Relaxed point defects in Zr8CO3 (C2/m)

Each is one defect in a periodic cell, named by the atoms that it adds and removes. Nearby atoms may have rearranged, and its site needn't be the most stable one. Unless it was free, the lattice is the bulk crystal's, which may come from another functional.

One interstitial N atom (C6NO18Zr48), relaxed in PBEsol with the lattice free:
73
Lattice="10.3614 0 -0.001 -5.1807 9.8006 0.0005 0.0345 0 11.324" pbc="T T T"
O 0.005 3.263 0
O 5.177 6.51 0.011
Zr 1.286 1.601 0.925
Zr 6.462 1.636 0.922
Zr 1.288 4.905 0.922
Zr 6.483 4.859 0.917
Zr -3.869 8.173 0.919
Zr 1.285 8.156 0.957
Zr -1.306 3.248 1.887
Zr 3.904 3.259 1.855
Zr -1.289 6.514 1.854
Zr 3.888 6.573 1.912
Zr -1.331 9.793 1.874
Zr 3.902 9.759 1.904
O 0.01 1.624 2.81
O 5.182 1.624 2.83
O 0.007 4.891 2.837
O 5.186 4.891 2.804
N 2.596 8.147 2.82
O -0.119 8.159 2.823
O 5.311 8.159 2.817
Zr 1.304 6.573 3.729
Zr 1.29 9.759 3.737
Zr 6.498 3.248 3.754
Zr 1.288 3.259 3.785
Zr 6.481 6.514 3.787
Zr -3.839 9.793 3.767
Zr 3.906 1.601 4.715
Zr 9.091 1.636 4.718
Zr -1.291 4.859 4.723
Zr 3.904 4.905 4.718
Zr -1.301 8.173 4.723
Zr 3.907 8.156 4.684
O 5.187 3.263 5.64
O 0.015 6.51 5.63
C 5.187 6.526 5.65
C 0.012 9.785 5.643
C 0.012 3.25 5.651
O 5.194 9.774 5.664
Zr 1.306 1.634 6.588
Zr 6.487 1.6 6.568
Zr 1.293 4.87 6.576
Zr 6.478 4.908 6.585
Zr -3.881 8.133 6.588
Zr 1.297 8.173 6.578
Zr -1.263 3.252 7.528
Zr 3.888 3.256 7.541
Zr -1.294 6.513 7.542
Zr 3.912 6.525 7.522
Zr -1.261 9.789 7.519
Zr 3.889 9.789 7.549
O 0.022 1.617 8.489
O 5.205 1.617 8.475
O 0.028 4.891 8.48
O 5.199 4.891 8.485
O 0.03 8.153 8.47
O 5.197 8.153 8.494
Zr 1.339 3.256 9.423
Zr 6.489 3.252 9.436
Zr 1.314 6.525 9.442
Zr 6.521 6.513 9.423
Zr -3.873 9.789 9.447
Zr 1.337 9.789 9.415
Zr 3.92 1.634 10.376
Zr 9.101 1.6 10.395
Zr -1.251 4.908 10.379
Zr 3.933 4.87 10.389
Zr -1.254 8.133 10.377
Zr 3.929 8.173 10.386
C 5.214 3.25 11.314
C 0.04 6.526 11.315
O 0.033 9.774 11.3
C 5.215 9.785 11.322
